Relaxed structures from a DFT study of Si on Ge's site at the 90° Shockley partial in Ge (Fd-3m)

They can include metastable forms and reference structures, such as a clean host or a free molecule. Learned potentials proposed many of the starting structures, and made any amorphous part.

The defect in the dipole's cell (Ge575Si), relaxed in r2SCAN:
576
Lattice="19.6782 -19.7375 0.0104 21.9969 19.7375 -0.0297 0 0 16.0607" pbc="T T T"
Ge 20.504 -16.855 0.014
Ge 22.785 -16.017 0.013
Ge 15.735 -13.566 0.012
Ge 22.695 -13.559 0.009
Ge 18.053 -12.737 0.013
Ge 24.974 -12.693 0.006
Ge 11.008 -10.297 0.016
Ge 18.021 -10.269 0.009
Ge 24.948 -10.25 0.003
Ge 20.344 -9.45 0.007
Ge 20.375 -6.987 0.008
Ge 27.268 -6.993 -0.005
Ge 15.732 -6.159 0.002
Ge 22.699 -6.163 0.004
Ge 29.575 -6.192 0.017
Ge 8.612 -6.144 0.009
Ge 15.835 -3.689 0.002
Ge 22.806 -3.701 0.004
Ge 29.62 -3.748 0.022
Ge 3.827 -2.877 0.02
Ge 18.208 -2.878 0.002
Ge 25.138 -2.877 -0.005
Ge 18.523 -0.425 0.009
Ge 1.127 0.415 0.031
Ge 20.857 0.418 -0.011
Ge 35.525 2.815 0.001
Ge 7.673 2.919 -0.005
Ge 21.153 2.871 0.001
Ge 14.358 3.021 0.016
Ge 30.622 3.583 0.038
Ge 23.5 3.702 -0.001
Ge 37.826 3.705 -0.006
Ge 16.66 3.767 0.003
Ge 30.651 6.087 0.013
Ge 16.72 6.203 0.006
Ge 23.609 6.163 -0.002
Ge 32.999 6.934 -0.011
Ge 19.026 7.007 -0.002
Ge 25.952 6.973 0
Ge 25.982 9.443 -0.003
Ge 12.158 9.46 -0.014
Ge 19.047 9.455 0.001
Ge 14.455 10.262 0.019
Ge 21.35 10.282 -0.008
Ge 28.316 10.259 0.009
Ge 21.314 12.739 -0.01
Ge 28.29 12.738 -0.005
Ge 16.719 13.507 -0.015
Ge 23.619 13.564 -0.012
Ge 23.521 16.025 -0.014
Ge 18.887 16.834 -0.02
Ge 31.94 -3.001 0.12
Ge 3.493 -0.413 0.081
Ge 7.95 0.45 0.071
Ge 14.429 12.696 0.051
Ge 13.925 0.643 0.274
Ge 32.484 -0.654 0.673
Ge 11.605 0.65 1.304
Ge 34.793 -0.635 1.722
Ge 11.043 3.003 1.841
Ge 12.198 -6.082 1.943
Ge 12.234 -3.577 1.875
Ge 24.342 0.406 1.937
Ge 8.716 7.068 1.937
Ge 17.046 -16.854 2.021
Ge 19.34 -16.015 2.023
Ge 19.235 -13.557 2.018
Ge 26.124 -13.526 1.998
Ge 14.505 -12.796 2.018
Ge 21.538 -12.731 2.014
Ge 14.502 -10.298 2.01
Ge 21.503 -10.274 2.011
Ge 28.377 -10.248 1.982
Ge 16.841 -9.463 2.019
Ge 30.69 -9.494 2.002
Ge 9.839 -9.438 2.025
Ge 23.807 -9.438 2.012
Ge 30.683 -7.076 2.008
Ge 16.876 -6.983 2.022
Ge 23.835 -6.987 2.011
Ge 9.844 -6.927 2.012
Ge 19.221 -6.169 2.017
Ge 26.145 -6.169 2.003
Ge 5.032 -3.688 2.034
Ge 19.329 -3.701 2.021
Ge 26.242 -3.715 2.003
Ge 35.223 -3.022 2.009
Ge 21.678 -2.874 2.009
Ge 28.556 -2.913 2.038
Ge 7.354 -2.827 2.043
Ge 14.679 -2.815 1.987
Ge 28.808 -0.451 1.958
Ge 21.969 -0.419 1.99
Ge 17.493 0.425 2.039
Ge 39.366 0.419 1.985
Ge 4.264 2.887 2.014
Ge 17.719 2.882 2.015
Ge 24.659 2.86 1.994
Ge 34.173 3.528 1.998
Ge 27.054 3.644 1.988
Ge 20.041 3.706 2.01
Ge 6.508 3.769 1.98
Ge 13.272 3.9 1.997
Ge 27.129 6.126 1.996
Ge 34.161 6.05 1.991
Ge 20.146 6.163 2.006
Ge 13.298 6.305 2.01
Ge 29.492 6.919 2.037
Ge 15.607 7.039 2.012
Ge 22.466 6.995 2.004
Ge 29.508 9.425 2.014
Ge 15.609 9.468 2.023
Ge 22.499 9.457 2.004
Ge 17.903 10.281 2.008
Ge 24.821 10.28 2.002
Ge 17.864 12.724 2.006
Ge 24.794 12.747 2
Ge 20.151 13.555 1.999
Ge 27.115 13.58 2.002
Ge 20.046 16.006 1.988
Ge 22.325 16.846 1.99
Ge 22.015 19.309 2.001
Ge 32.97 -6.281 2.102
Ge 15.178 -0.384 2.085
Ge 4.668 0.435 2.088
Ge 31.714 2.755 2.111
Ge 32.957 -3.859 2.152
Ge 7.083 -0.355 2.196
Ge 31.104 0.346 2.41
Ge 11.741 -0.356 3.608
Ge 35.759 0.35 3.825
Ge 11.13 -2.765 3.909
Ge 38.173 -0.439 3.934
Ge 27.666 0.38 3.938
Ge 9.887 3.855 3.861
Ge 9.872 6.278 3.921
Ge 20.513 -16.851 4.03
Ge 22.791 -16.009 4.031
Ge 15.728 -13.584 4.02
Ge 22.691 -13.559 4.023
Ge 18.048 -12.751 4.023
Ge 24.978 -12.728 4.016
Ge 11.007 -10.305 4.027
Ge 18.022 -10.283 4.021
Ge 24.939 -10.284 4.015
Ge 20.344 -9.46 4.019
Ge 27.231 -9.466 3.998
Ge 13.335 -9.429 4.008
Ge 20.377 -6.998 4.019
Ge 27.234 -7.039 4.009
Ge 13.351 -6.924 3.985
Ge 29.544 -6.308 4.013
Ge 22.698 -6.166 4.017
Ge 8.682 -6.056 4.03
Ge 15.714 -6.13 4.027
Ge 29.572 -3.903 4.026
Ge 36.334 -3.773 4.044
Ge 22.805 -3.709 4.012
Ge 15.79 -3.648 4.034
Ge 8.669 -3.534 4.023
Ge 3.797 -2.888 4.03
Ge 18.185 -2.862 4.03
Ge 25.128 -2.885 4.006
Ge 3.474 -0.423 4.036
Ge 25.352 -0.428 3.984
Ge 1.147 0.424 4.01
Ge 20.876 0.417 4.034
Ge 28.165 2.811 4.035
Ge 35.488 2.822 3.979
Ge 14.293 2.91 3.981
Ge 21.166 2.872 4.014
Ge 7.621 3.017 4.014
Ge 16.606 3.714 4.017
Ge 23.515 3.698 4.003
Ge 37.809 3.684 3.988
Ge 16.697 6.168 4.019
Ge 23.622 6.166 4.006
Ge 32.999 6.921 4.01
Ge 19.008 6.984 4.012
Ge 25.967 6.979 4.001
Ge 12.159 7.073 4.014
Ge 19.036 9.436 4.011
Ge 12.152 9.492 4.022
Ge 26.002 9.459 4.003
Ge 14.465 10.246 4.041
Ge 21.339 10.27 4.011
Ge 28.341 10.293 4.013
Ge 21.304 12.728 4.008
Ge 28.337 12.791 4.005
Ge 16.718 13.522 4.025
Ge 23.607 13.553 4.005
Ge 23.499 16.01 3.998
Ge 18.9 16.847 3.998
Ge 18.502 -0.409 4.086
Ge 14.035 0.447 4.063
Ge 30.611 3.569 4.146
Ge 30.645 6.076 4.079
Ge 14.448 12.668 4.076
Ge 31.801 -3.006 4.177
Ge 8.049 0.628 4.3
Ge 31.239 -0.655 4.716
Ge 10.359 0.641 5.342
Ge 28.919 -0.646 5.748
Ge 39.349 0.409 5.941
Ge 10.921 2.982 5.87
Ge 17.017 -16.864 6.032
Ge 19.32 -16.029 6.036
Ge 19.224 -13.568 6.034
Ge 26.122 -13.51 6.039
Ge 14.553 -12.742 6.027
Ge 21.528 -12.742 6.032
Ge 14.527 -10.264 6.014
Ge 21.492 -10.285 6.03
Ge 28.384 -10.258 6.001
Ge 23.796 -9.458 6.022
Ge 30.684 -9.461 6.037
Ge 9.838 -9.445 6.036
Ge 16.861 -9.447 6.026
Ge 16.892 -6.977 6.022
Ge 23.817 -7.01 6.025
Ge 30.679 -7.04 6.045
Ge 9.844 -6.939 6.034
Ge 19.234 -6.166 6.025
Ge 26.122 -6.205 6.017
Ge 12.192 -6.091 6.009
Ge 26.184 -3.769 6.02
Ge 5.013 -3.711 6.027
Ge 19.345 -3.705 6.024
Ge 12.221 -3.587 5.985
Ge 28.487 -3.024 6.007
Ge 21.694 -2.874 6.022
Ge 35.17 -2.922 6.029
Ge 7.315 -2.823 6.019
Ge 34.894 -0.454 5.951
Ge 21.988 -0.421 6.034
Ge 24.322 0.422 6.014
Ge 4.27 2.899 6.028
Ge 17.705 2.876 6.028
Ge 24.636 2.875 6.021
Ge 13.232 3.744 5.998
Ge 20.037 3.699 6.019
Ge 27.009 3.684 6.02
Ge 34.315 3.662 6.025
Ge 6.52 3.793 6.042
Ge 34.231 6.139 6.014
Ge 13.266 6.19 6.006
Ge 20.142 6.161 6.019
Ge 27.111 6.154 6.021
Ge 8.732 7.047 5.956
Ge 15.573 6.991 6.028
Ge 22.467 6.984 6.015
Ge 15.593 9.431 6.045
Ge 22.498 9.446 6.015
Ge 29.498 9.449 6.029
Ge 17.895 10.247 6.02
Ge 24.82 10.265 6.013
Ge 17.869 12.689 6.017
Ge 24.788 12.733 6.009
Ge 20.147 13.556 6.014
Ge 27.106 13.561 6.011
Ge 20.057 16.014 6.01
Ge 22.338 16.851 6.008
Ge 22.037 19.318 5.981
Ge 32.977 -6.267 6.089
Ge 32.953 -3.845 6.142
Ge 14.634 -2.814 6.067
Ge 6.803 -0.385 6.129
Ge 4.499 0.432 6.068
Ge 17.322 0.431 6.095
Ge 31.992 2.797 6.137
Ge 29.466 6.959 6.052
Ge 14.895 -0.345 6.203
Ge 32.615 0.384 6.431
Ge 10.229 -0.389 7.62
Ge 10.851 -2.802 7.916
Ge 27.951 0.342 7.851
Ge 36.04 0.381 7.924
Ge 9.889 3.842 7.911
Ge 20.504 -16.855 8.045
Ge 22.785 -16.017 8.044
Ge 15.736 -13.565 8.042
Ge 22.695 -13.559 8.04
Ge 18.054 -12.736 8.044
Ge 24.974 -12.693 8.037
Ge 11.008 -10.298 8.046
Ge 18.022 -10.269 8.04
Ge 24.948 -10.25 8.034
Ge 13.345 -9.455 8.024
Ge 20.344 -9.449 8.038
Ge 27.249 -9.433 8.009
Ge 13.378 -6.966 8
Ge 20.376 -6.986 8.038
Ge 27.269 -6.993 8.025
Ge 15.732 -6.159 8.032
Ge 22.701 -6.163 8.034
Ge 29.576 -6.192 8.048
Ge 8.612 -6.144 8.039
Ge 36.322 -3.797 8.011
Ge 8.527 -3.668 8.028
Ge 15.835 -3.688 8.032
Ge 22.809 -3.701 8.036
Ge 18.209 -2.878 8.032
Ge 25.143 -2.878 8.027
Ge 18.523 -0.425 8.039
Ge 25.524 -0.433 7.958
Ge 38.343 -0.436 7.985
Ge 20.858 0.418 8.019
Ge 28.21 2.81 7.986
Ge 35.526 2.819 8.034
Ge 7.673 2.918 8.025
Ge 21.153 2.871 8.031
Ge 14.358 3.021 8.047
Ge 23.5 3.702 8.029
Ge 37.828 3.707 8.025
Ge 16.66 3.768 8.034
Ge 30.652 6.085 8.044
Ge 16.72 6.205 8.037
Ge 23.61 6.163 8.028
Ge 9.865 6.264 7.965
Ge 32.999 6.933 8.019
Ge 12.163 7.038 8.009
Ge 19.026 7.008 8.029
Ge 25.952 6.973 8.03
Ge 25.982 9.443 8.027
Ge 12.158 9.459 8.017
Ge 19.046 9.455 8.032
Ge 21.35 10.282 8.023
Ge 28.316 10.259 8.039
Ge 21.314 12.739 8.021
Ge 28.289 12.738 8.025
Ge 16.72 13.507 8.015
Ge 23.618 13.564 8.019
Ge 23.52 16.025 8.018
Ge 18.893 16.834 8.015
Ge 29.612 -3.747 8.057
Ge 3.826 -2.877 8.051
Ge 3.493 -0.413 8.112
Ge 1.127 0.415 8.061
Ge 7.95 0.45 8.102
Ge 30.623 3.581 8.069
Ge 14.458 10.256 8.053
Ge 14.432 12.688 8.087
Ge 31.922 -2.986 8.188
Ge 13.925 0.643 8.305
Ge 32.485 -0.645 8.71
Ge 11.605 0.65 9.334
Ge 34.794 -0.633 9.752
Ge 12.234 -3.577 9.905
Ge 11.043 3.003 9.871
Ge 19.235 -13.557 10.048
Ge 26.124 -13.526 10.029
Ge 14.505 -12.796 10.048
Ge 21.538 -12.731 10.045
Ge 14.502 -10.298 10.04
Ge 21.504 -10.273 10.042
Ge 28.377 -10.247 10.012
Ge 16.841 -9.463 10.049
Ge 30.69 -9.493 10.032
Ge 23.807 -9.438 10.043
Ge 30.683 -7.074 10.04
Ge 23.835 -6.986 10.041
Ge 9.844 -6.927 10.042
Ge 19.221 -6.169 10.047
Ge 26.146 -6.168 10.034
Ge 12.198 -6.082 9.973
Ge 26.243 -3.715 10.039
Ge 35.221 -3.022 10.04
Ge 21.678 -2.874 10.039
Ge 14.679 -2.815 10.017
Ge 21.969 -0.419 10.02
Ge 28.811 -0.45 9.991
Ge 24.343 0.406 9.967
Ge 39.367 0.419 10.017
Ge 4.264 2.887 10.045
Ge 17.719 2.883 10.045
Ge 24.659 2.86 10.024
Ge 34.173 3.528 10.031
Ge 27.054 3.644 10.019
Ge 20.041 3.706 10.041
Ge 6.508 3.769 10.01
Ge 13.272 3.9 10.028
Ge 27.129 6.126 10.026
Ge 34.16 6.051 10.023
Ge 20.146 6.163 10.037
Ge 13.298 6.306 10.041
Ge 15.607 7.04 10.046
Ge 22.466 6.995 10.035
Ge 8.716 7.069 9.967
Ge 29.508 9.425 10.044
Ge 22.499 9.457 10.034
Ge 17.903 10.281 10.039
Ge 24.821 10.28 10.032
Ge 17.864 12.725 10.037
Ge 24.794 12.747 10.03
Ge 20.151 13.555 10.031
Ge 27.115 13.58 10.032
Ge 20.046 16.006 10.025
Ge 22.325 16.846 10.024
Ge 22.015 19.309 10.033
Ge 17.046 -16.854 10.052
Ge 19.34 -16.014 10.054
Ge 9.839 -9.438 10.055
Ge 16.876 -6.983 10.052
Ge 32.971 -6.28 10.133
Ge 5.033 -3.689 10.064
Ge 19.329 -3.701 10.051
Ge 28.557 -2.912 10.077
Ge 7.355 -2.827 10.073
Ge 15.178 -0.384 10.115
Ge 4.668 0.435 10.118
Ge 17.493 0.425 10.069
Ge 31.713 2.756 10.146
Ge 29.492 6.919 10.067
Ge 15.609 9.468 10.059
Ge 32.955 -3.857 10.202
Ge 7.083 -0.355 10.227
Ge 31.106 0.346 10.449
Ge 11.741 -0.356 11.638
Ge 11.131 -2.764 11.94
Ge 35.756 0.347 11.858
Ge 9.887 3.856 11.892
Ge 24.978 -12.727 12.047
Ge 24.94 -10.284 12.046
Ge 20.343 -9.46 12.049
Ge 27.232 -9.465 12.028
Ge 13.335 -9.429 12.039
Ge 20.377 -6.998 12.049
Ge 27.234 -7.039 12.04
Ge 13.351 -6.924 12.016
Ge 29.543 -6.306 12.044
Ge 22.697 -6.166 12.047
Ge 22.803 -3.709 12.043
Ge 25.125 -2.885 12.039
Ge 25.352 -0.428 12.015
Ge 38.172 -0.439 11.966
Ge 1.148 0.425 12.041
Ge 27.667 0.38 11.969
Ge 35.487 2.819 12.011
Ge 14.293 2.91 12.011
Ge 21.166 2.872 12.044
Ge 7.621 3.018 12.044
Ge 16.606 3.713 12.048
Ge 23.515 3.699 12.033
Ge 37.809 3.683 12.019
Ge 23.622 6.166 12.036
Ge 9.873 6.279 11.952
Ge 32.999 6.923 12.041
Ge 19.008 6.984 12.043
Ge 25.967 6.979 12.031
Ge 12.16 7.075 12.045
Ge 19.036 9.436 12.041
Ge 26.002 9.459 12.034
Ge 21.339 10.27 12.042
Ge 28.341 10.294 12.043
Ge 21.305 12.728 12.039
Ge 28.338 12.791 12.035
Ge 23.607 13.553 12.035
Ge 23.501 16.011 12.029
Ge 18.893 16.847 12.033
Ge 20.513 -16.85 12.061
Ge 22.792 -16.009 12.062
Ge 15.727 -13.585 12.05
Ge 22.691 -13.559 12.053
Ge 18.048 -12.751 12.053
Ge 11.007 -10.304 12.058
Ge 18.022 -10.284 12.051
Ge 8.682 -6.056 12.061
Ge 15.714 -6.13 12.057
Ge 29.579 -3.902 12.063
Ge 36.325 -3.773 12.079
Ge 15.789 -3.648 12.064
Ge 8.67 -3.534 12.053
Ge 3.798 -2.887 12.061
Ge 18.185 -2.862 12.059
Ge 3.475 -0.423 12.067
Ge 18.502 -0.409 12.116
Ge 14.035 0.447 12.094
Ge 20.875 0.417 12.063
Ge 28.164 2.812 12.066
Ge 30.645 6.078 12.11
Ge 16.698 6.167 12.05
Ge 12.152 9.493 12.052
Ge 14.463 10.254 12.076
Ge 14.444 12.677 12.113
Ge 16.717 13.523 12.055
Ge 31.817 -3.022 12.246
Ge 30.609 3.573 12.178
Ge 8.049 0.629 12.33
Ge 31.242 -0.664 12.754
Ge 10.359 0.641 13.372
Ge 28.919 -0.649 13.779
Ge 10.921 2.983 13.9
Ge 14.527 -10.263 14.044
Ge 28.389 -10.252 14.031
Ge 26.121 -6.206 14.048
Ge 12.192 -6.091 14.04
Ge 12.221 -3.587 14.015
Ge 28.484 -3.026 14.04
Ge 7.317 -2.823 14.05
Ge 34.885 -0.462 13.981
Ge 24.321 0.422 14.044
Ge 39.348 0.409 13.971
Ge 13.232 3.744 14.028
Ge 20.037 3.698 14.049
Ge 34.231 6.14 14.044
Ge 13.267 6.19 14.036
Ge 20.143 6.16 14.05
Ge 22.468 6.983 14.045
Ge 8.734 7.051 13.987
Ge 22.499 9.446 14.046
Ge 24.821 10.265 14.044
Ge 17.868 12.69 14.047
Ge 24.789 12.732 14.04
Ge 20.147 13.556 14.044
Ge 27.107 13.56 14.041
Ge 20.056 16.013 14.04
Ge 22.337 16.852 14.038
Ge 22.037 19.319 14.011
Ge 17.018 -16.865 14.062
Ge 19.32 -16.028 14.066
Ge 19.223 -13.568 14.065
Ge 26.125 -13.508 14.069
Ge 14.553 -12.742 14.058
Ge 21.528 -12.743 14.063
Ge 21.492 -10.285 14.061
Ge 23.796 -9.458 14.053
Ge 30.689 -9.452 14.068
Ge 9.838 -9.445 14.067
Ge 16.86 -9.447 14.056
Ge 16.891 -6.977 14.053
Ge 23.816 -7.011 14.055
Ge 30.686 -7.03 14.076
Ge 9.844 -6.939 14.064
Ge 19.233 -6.167 14.055
Ge 32.978 -6.222 14.12
Ge 26.181 -3.77 14.051
Ge 5.015 -3.711 14.058
Ge 19.343 -3.705 14.054
Ge 21.691 -2.874 14.052
Ge 35.134 -2.937 14.059
Ge 14.634 -2.814 14.098
Ge 21.986 -0.421 14.064
Ge 4.5 0.433 14.098
Ge 17.322 0.43 14.126
Ge 4.271 2.901 14.058
Ge 17.705 2.875 14.058
Ge 24.635 2.875 14.052
Ge 27.008 3.685 14.051
Ge 34.314 3.663 14.055
Ge 6.521 3.795 14.073
Ge 27.111 6.155 14.051
Ge 15.573 6.992 14.059
Ge 29.465 6.961 14.083
Ge 15.593 9.432 14.076
Ge 29.498 9.45 14.059
Ge 17.895 10.248 14.05
Si 32.955 -3.841 14.172
Ge 6.803 -0.384 14.159
Ge 14.895 -0.345 14.233
Ge 31.99 2.8 14.167
Ge 32.612 0.388 14.463
Ge 10.229 -0.389 15.651
Ge 10.851 -2.802 15.946
Ge 27.948 0.342 15.88
Ge 9.889 3.843 15.942
Ge 27.25 -9.433 16.039
Ge 13.378 -6.966 16.031
Ge 36.314 -3.797 16.036
Ge 25.522 -0.433 15.988
Ge 38.341 -0.436 16.014
Ge 36.037 0.375 15.951
Ge 28.209 2.81 16.016
Ge 9.865 6.265 15.996
Ge 12.164 7.039 16.038
Ge 13.345 -9.455 16.054
Ge 8.528 -3.667 16.058
